Crystal record: Y6Cu6TeSe2 (P-62m)

Y6Cu6TeSe2 was built from Y2Cu2Te (P-6m2; itself a constructed crystal) by replacing 66.7% of the Te by Se in an ordered pattern.

VASP relaxed the cell in r2SCAN, with PBE PAW potentials (Cu, Se, Y_sv, Te), a 500 eV cutoff, Gaussian smearing of 0.1 eV. A copy was also relaxed with PBEsol (GPAW) and the machine-learned potential PET-OMAD-S.

Computing times, on virtual CPUs of a shared Intel Xeon server
Method | k-points | One run
r2SCAN (VASP) | 5×5×4 | not given
r2SCAN (GPAW) | 5×5×4 | 13 min on 8 CPUs
PBEsol (GPAW) | 5×5×4 | 4.2 min on 8 CPUs
PET-OMAD-S | n/a | under 1 s on 1 CPU
One run is the wall time to compute the 15-atom cell from scratch, at fixed geometry with those k-points, plus any analysis of its bands, orbitals and charges, which differs between methods.

The density of states is a broadened average over interpolated bands, and can be 20% or more from the value at the Fermi level itself.

Property | r2SCAN | PBEsol | PET-OMAD-S
Formation energy (eV/atom) | −0.888 | −0.796 | −0.796
Volume per atom (Å³) | 22.02 | 21.30 | 21.36
Bulk modulus (GPa) | n/a | n/a | 75
Density of states within 0.4 eV of E_F (states/eV per atom) | 0.59 | 0.64 | n/a

It has no band gap in r2SCAN, and the states at the Fermi level are mainly Y d and Cu p.

At 0 K, PET-OMAD-S finds no imaginary vibration at the zone centre. Its r2SCAN energy of mixing from Y2Cu2Te and Y2Cu2Se in the P-6m2 structure is +6 meV/atom.

The crystal is hexagonal (P-62m). Its primitive cell in fractional coordinates:
a, b, c = 7.049, 7.049, 7.674 Å; α, β, γ = 90°, 90°, 120°
Cu 0.3333 0 0
Cu 0.6667 0.6667 0
Cu 0 0.3333 0
Cu 0 0.664 0
Cu 0.3307 0.3333 0
Cu 0.6693 0.0026 0
Y 0 0.9895 0.2425
Y 0.3438 0.6772 0.2425
Y 0.6562 0.3333 0.2425
Y 0 0.9895 0.7575
Y 0.3438 0.6772 0.7575
Y 0.6562 0.3333 0.7575
Se 0.3333 0 0.5
Se 0.6667 0.6667 0.5
Te 0 0.3333 0.5